Relaxed structures: R-3c LaAlO3(01-12) on I4/mmm Na2HgO2(001)

2 cells of LaAlO3(01-12) on 5 of Na2HgO2(001), with [20-2-1] along [2-10]; the film is strained by −0.8% and −1.0% in the plane and +0.8% along its normal. The learned potential PET-MAD placed the film on the substrate, for up to three pairs of terminations. DFT then relaxed up to 6 Å on each side of the interface, with the rest of the substrate held and the rest of the film rigid, and the same atoms of each slab alone.

The interface (20 Al, 15 Hg, 20 La, 30 Na and 90 O atoms), relaxed in r2SCAN+rVV10:
175
Lattice="3.349 6.698 0 -6.698 3.349 0 0 0 51.84" pbc="T T F"
Na -1.667 1.675 6.541
Na -5.016 5.024 6.541
Na -1.667 5.024 6.541
Na 1.682 5.024 6.541
Na -1.667 8.373 6.541
O -6.688 3.348 6.86
O -3.339 3.348 6.86
O 0.01 3.348 6.86
O -3.339 6.697 6.86
O 0.01 6.697 6.86
Hg -6.691 3.352 8.853
Hg -3.342 3.352 8.853
Hg 0.007 3.351 8.853
Hg -3.342 6.7 8.853
Hg 0.007 6.7 8.853
O -3.351 3.348 10.835
O -0.002 3.348 10.835
O -3.351 6.697 10.835
O -0.002 6.697 10.835
O 3.346 6.697 10.835
Na -1.675 1.675 11.197
Na -5.024 5.024 11.197
Na -1.675 5.024 11.197
Na 1.675 5.024 11.197
Na -1.674 8.373 11.197
Na 0 0 13.122
Na -3.349 3.349 13.122
Na 0 3.349 13.122
Na -3.349 6.698 13.122
Na 0 6.698 13.122
O -1.675 1.675 13.492
O -5.024 5.024 13.492
O -1.675 5.024 13.492
O 1.675 5.024 13.492
O -1.674 8.373 13.492
Hg -1.675 1.675 15.487
Hg -5.024 5.024 15.487
Hg -1.675 5.024 15.487
Hg 1.675 5.024 15.487
Hg -1.674 8.373 15.487
O -1.675 1.675 17.482
O -5.024 5.024 17.482
O -1.675 5.024 17.482
O 1.675 5.024 17.482
O -1.674 8.373 17.482
Na 0 0 17.853
Na -3.349 3.349 17.853
Na 0 3.349 17.853
Na -3.349 6.698 17.853
Na 0 6.698 17.853
Na -1.766 4.87 19.827
Na 1.846 4.945 19.82
Na -5.027 5.016 19.837
Na -1.825 8.43 19.844
Na -1.617 1.823 19.852
O -3.404 3.211 20.129
O 0.052 3.513 20.128
O -3.219 6.641 20.101
O 3.205 6.755 20.086
O -0.06 6.904 21.797
Hg -0.4 0.366 22.052
Hg -3.756 2.909 22.082
Hg 0.345 3.778 22.081
Hg -2.961 6.319 22.065
Hg 0.071 6.804 23.843
O -0.521 0.696 23.978
O -4.196 2.841 24.027
O 0.664 3.914 24.025
O -2.86 5.928 23.99
Na -5.095 5.058 24.117
Na -1.8 3.825 24.198
Na -3.134 8.432 24.196
O 0.063 6.762 25.936
O -1.846 3.374 26.259
O -3.517 8.301 26.265
Na -0.929 0.848 26.414
La -4.017 2.452 26.416
La 0.88 4.415 26.39
Na -2.37 6.017 26.462
O 0.081 2.566 27.984
O -5.76 3.43 27.96
Al -1.632 3.416 28.075
O -0.756 5.086 28.12
O -1.62 7.592 28.136
Al -3.316 8.438 28.075
O -3.373 4.268 28.23
O -2.531 1.72 28.27
Al -5.031 5.069 28.343
O 1.669 5.937 28.258
O -4.222 6.73 28.269
Al 0.006 6.747 28.28
La -0.855 0.878 30.044
O -1.543 3.442 30.034
La -2.496 5.913 30.018
O -3.226 8.512 30.035
La -4.168 2.557 30.09
La 0.854 4.243 30.085
O -5.165 5.01 30.124
O -0.092 6.709 30.119
O -2.412 1.691 31.877
O -3.38 4.159 31.892
O 1.643 5.833 31.904
O -4.084 6.714 31.857
Al -1.664 3.408 31.972
Al -5.016 5.082 31.996
Al 0.008 6.757 31.997
Al -3.339 8.433 31.971
O 0.05 2.659 32.062
O -5.939 3.45 32.086
O -0.916 5.124 32.086
O -1.624 7.683 32.062
La -0.827 0.902 33.885
La -4.187 2.574 33.886
O -1.782 3.355 33.886
La 0.837 4.248 33.886
O -4.905 5.145 33.885
La -2.501 5.926 33.885
O 0.118 6.82 33.885
O -3.457 8.379 33.886
O -0.039 2.493 35.711
O -5.766 3.373 35.686
O -0.743 5.047 35.686
O -1.714 7.517 35.711
Al -1.671 3.418 35.791
Al -5.02 5.092 35.791
Al 0.004 6.767 35.791
Al -3.345 8.441 35.791
O -2.593 1.785 35.897
O -3.302 4.344 35.873
O 1.722 6.018 35.873
O -4.268 6.808 35.897
La -0.841 0.909 37.697
La -4.179 2.587 37.696
O -1.56 3.481 37.696
La 0.844 4.261 37.696
O -5.135 5.039 37.697
La -2.515 5.933 37.697
O -0.111 6.714 37.697
O -3.234 8.504 37.696
O -2.42 1.708 39.497
O -3.391 4.177 39.521
O 1.632 5.852 39.521
O -4.095 6.732 39.497
Al -1.674 3.427 39.602
Al -5.023 5.102 39.602
Al 0.001 6.776 39.602
Al -3.348 8.451 39.602
O 0.044 2.679 39.684
O -5.946 3.469 39.708
O -0.922 5.143 39.708
O -1.63 7.702 39.684
O -4.886 5.161 41.444
O 0.137 6.835 41.444
La -4.191 2.603 41.471
La 0.833 4.277 41.471
La -0.818 0.935 41.585
O -1.798 3.374 41.555
La -2.492 5.958 41.585
O -3.473 8.397 41.555
Al -4.997 5.12 43.219
Al 0.026 6.795 43.219
O 0.045 2.592 43.324
O -5.789 3.443 43.306
O -0.765 5.117 43.306
O -1.63 7.615 43.324
O -2.628 1.751 43.543
O -3.425 4.253 43.537
O 1.598 5.928 43.537
O -4.303 6.774 43.543
Al -1.739 3.412 43.551
Al -3.413 8.436 43.551
La -4.397 2.529 45.081
La 0.627 4.203 45.081
O -1.379 3.541 45.358
O -3.054 8.564 45.358

The strained slab of R-3c LaAlO3(01-12) alone (20 Al, 20 La and 60 O atoms), relaxed in r2SCAN+rVV10:
100
Lattice="3.349 6.698 0 -6.698 3.349 0 0 0 33.6" pbc="T T F"
O -1.984 3.282 7.22
O -3.658 8.306 7.22
La -4.018 2.611 7.505
La 1.006 4.285 7.505
O 0.095 2.592 9.033
O -5.742 3.416 9.016
Al -1.622 3.416 9.019
O -0.719 5.091 9.016
O -1.58 7.616 9.034
Al -3.296 8.44 9.02
O -2.558 1.711 9.288
O -3.383 4.239 9.267
O 1.64 5.914 9.267
O -4.232 6.734 9.288
Al -5.034 5.065 9.362
Al -0.01 6.739 9.362
La -0.846 0.878 10.994
O -1.532 3.467 11.02
La -2.52 5.902 10.994
O -3.207 8.491 11.02
La -4.173 2.559 11.111
La 0.851 4.233 11.111
O -5.162 5.013 11.138
O -0.138 6.687 11.138
O -2.41 1.687 12.86
O -3.38 4.157 12.896
O 1.643 5.832 12.896
O -4.085 6.71 12.86
Al -1.663 3.406 12.969
Al -5.02 5.078 13.005
Al 0.004 6.753 13.005
Al -3.338 8.429 12.969
O 0.049 2.655 13.066
O -5.941 3.446 13.09
O -0.917 5.12 13.09
O -1.626 7.679 13.066
La -0.828 0.898 14.889
La -4.188 2.57 14.89
O -1.784 3.351 14.891
La 0.835 4.244 14.89
O -4.907 5.141 14.889
La -2.503 5.922 14.889
O 0.117 6.816 14.889
O -3.458 8.375 14.891
O -0.041 2.489 16.715
O -5.768 3.369 16.691
O -0.744 5.043 16.691
O -1.715 7.513 16.715
Al -1.672 3.414 16.796
Al -5.021 5.088 16.795
Al 0.002 6.763 16.795
Al -3.347 8.437 16.796
O -2.595 1.781 16.901
O -3.303 4.34 16.877
O 1.72 6.014 16.877
O -4.269 6.804 16.901
La -0.842 0.905 18.701
La -4.181 2.583 18.7
O -1.561 3.476 18.7
La 0.843 4.257 18.7
O -5.136 5.035 18.701
La -2.517 5.929 18.701
O -0.113 6.71 18.701
O -3.236 8.5 18.7
O -2.422 1.704 20.501
O -3.393 4.173 20.525
O 1.631 5.848 20.525
O -4.096 6.728 20.501
Al -1.675 3.423 20.606
Al -5.024 5.098 20.606
Al -0.001 6.772 20.606
Al -3.35 8.447 20.606
O 0.042 2.675 20.688
O -5.947 3.465 20.712
O -0.924 5.139 20.712
O -1.632 7.698 20.688
O -4.888 5.157 22.448
O 0.136 6.831 22.448
La -4.192 2.599 22.475
La 0.831 4.273 22.475
La -0.819 0.931 22.589
O -1.8 3.37 22.559
La -2.494 5.954 22.589
O -3.474 8.393 22.559
Al -4.999 5.116 24.224
Al 0.025 6.791 24.224
O 0.043 2.588 24.328
O -5.79 3.439 24.31
O -0.767 5.113 24.31
O -1.631 7.611 24.328
O -2.63 1.747 24.547
O -3.427 4.249 24.541
O 1.597 5.924 24.541
O -4.304 6.771 24.547
Al -1.74 3.408 24.556
Al -3.415 8.432 24.556
La -4.398 2.525 26.086
La 0.625 4.199 26.086
O -1.381 3.537 26.363
O -3.055 8.56 26.363
